Relaxed structures from a DFT study of one Ne atom on free-standing pristine monolayer 1T-HfS2

They can include metastable forms, forms that only their symmetry keeps from distorting, and reference structures, such as a clean host or a free molecule. Many lattices were held, and may come from another functional. Learned potentials proposed many of the starting structures, and made any amorphous part.

A sheet (16 Hf, 1 Ne and 32 S atoms), relaxed in r2SCAN+rVV10:
49
Lattice="14.5207 0 0 -7.2604 12.5753 0 0 0 17" pbc="T T F"
S 0.907 2.623 5.679
S 4.539 2.62 5.679
S 8.167 2.621 5.68
S 11.799 2.62 5.679
S -0.906 5.762 5.681
S 2.722 5.763 5.682
S 6.354 5.762 5.68
S 9.983 5.763 5.681
S -2.723 8.909 5.681
S 0.908 8.907 5.68
S 4.536 8.909 5.68
S 8.169 8.908 5.679
S -4.536 12.048 5.68
S 2.724 12.048 5.68
S -0.908 12.05 5.682
S 6.352 12.05 5.681
Hf -0.907 1.571 7.106
Hf 2.722 1.571 7.103
Hf 6.353 1.571 7.107
Hf 9.983 1.571 7.104
Hf -2.723 4.715 7.107
Hf 0.908 4.715 7.111
Hf 4.538 4.715 7.107
Hf 8.168 4.716 7.11
Hf -4.537 7.86 7.108
Hf -0.908 7.859 7.105
Hf 2.723 7.859 7.108
Hf 6.353 7.86 7.104
Hf -6.353 11.003 7.107
Hf -2.722 11.003 7.111
Hf 0.908 11.003 7.108
Hf 4.538 11.003 7.111
S 0.909 0.525 8.532
S 4.536 0.526 8.534
S 8.169 0.524 8.533
S 11.798 0.526 8.534
S -0.908 3.666 8.535
S 2.724 3.665 8.534
S 6.352 3.667 8.535
S 9.984 3.665 8.534
S -2.722 6.811 8.534
S 0.907 6.813 8.535
S 4.539 6.812 8.533
S 8.167 6.813 8.534
S -4.538 9.955 8.535
S -0.906 9.953 8.535
S 2.722 9.955 8.536
S 6.354 9.953 8.534
Ne 8.16 11.013 11.321

A sheet (16 Hf, 1 Ne and 32 S atoms), relaxed in r2SCAN+rVV10:
49
Lattice="14.5207 0 0 -7.2604 12.5753 0 0 0 17" pbc="T T F"
S 0.908 2.62 5.673
S 4.54 2.619 5.671
S 8.169 2.621 5.671
S 11.801 2.618 5.671
S -0.904 5.76 5.671
S 2.724 5.761 5.674
S 6.356 5.76 5.672
S 9.984 5.762 5.672
S -2.721 8.908 5.67
S 0.911 8.906 5.671
S 4.539 8.908 5.672
S 8.17 8.907 5.671
S -4.535 12.048 5.671
S -0.905 12.05 5.672
S 2.726 12.047 5.672
S 6.355 12.049 5.674
Hf -0.905 1.57 7.1
Hf 2.724 1.569 7.097
Hf 6.355 1.57 7.098
Hf 9.985 1.57 7.095
Hf -2.721 4.714 7.098
Hf 0.91 4.714 7.102
Hf 4.54 4.714 7.099
Hf 8.17 4.715 7.102
Hf -4.535 7.858 7.098
Hf -0.905 7.858 7.095
Hf 2.725 7.858 7.099
Hf 6.355 7.858 7.096
Hf -6.35 11.002 7.1
Hf -2.72 11.002 7.099
Hf 0.91 11.002 7.099
Hf 4.54 11.002 7.102
S 0.91 0.522 8.526
S 4.539 0.524 8.524
S 8.171 0.523 8.524
S 11.798 0.524 8.526
S -0.907 3.666 8.527
S 2.726 3.664 8.526
S 6.355 3.666 8.526
S 9.986 3.664 8.525
S -2.72 6.811 8.524
S 0.908 6.812 8.525
S 4.541 6.81 8.525
S 8.17 6.813 8.525
S -4.534 9.953 8.524
S -0.905 9.952 8.525
S 2.724 9.953 8.527
S 6.357 9.951 8.526
Ne -6.267 10.887 11.33

A sheet (16 Hf, 1 Ne and 32 S atoms), relaxed in r2SCAN+rVV10:
49
Lattice="14.5207 0 0 -7.2604 12.5753 0 0 0 17" pbc="T T F"
Ne 2.619 1.306 5.634
S 0.897 2.622 8.509
S 4.528 2.621 8.506
S 8.159 2.623 8.509
S 11.79 2.62 8.509
S -0.915 5.762 8.508
S 2.713 5.764 8.509
S 6.346 5.763 8.51
S 9.973 5.763 8.51
S -2.733 8.91 8.506
S 0.9 8.908 8.506
S 4.529 8.911 8.511
S 8.158 8.909 8.509
S -4.547 12.048 8.511
S -0.917 12.051 8.507
S 2.716 12.05 8.51
S 6.343 12.051 8.511
Hf 2.713 1.572 9.931
Hf 6.343 1.572 9.933
Hf 9.974 1.573 9.934
Hf 13.604 1.573 9.937
Hf 0.899 4.717 9.938
Hf 4.528 4.716 9.935
Hf 8.159 4.717 9.941
Hf 11.789 4.717 9.936
Hf -0.917 7.861 9.93
Hf 2.713 7.86 9.936
Hf 6.343 7.86 9.935
Hf 9.973 7.86 9.934
Hf -2.732 11.004 9.937
Hf 0.898 11.004 9.934
Hf 4.529 11.004 9.941
Hf 8.158 11.004 9.939
S 0.901 0.525 11.362
S 4.528 0.526 11.36
S 8.159 0.524 11.36
S 11.788 0.527 11.364
S -0.916 3.669 11.364
S 2.715 3.665 11.362
S 6.342 3.667 11.362
S 9.976 3.666 11.364
S -2.73 6.813 11.36
S 0.897 6.815 11.362
S 4.529 6.812 11.362
S 8.159 6.815 11.364
S -4.546 9.954 11.364
S -0.915 9.954 11.361
S 2.712 9.956 11.363
S 6.345 9.954 11.366
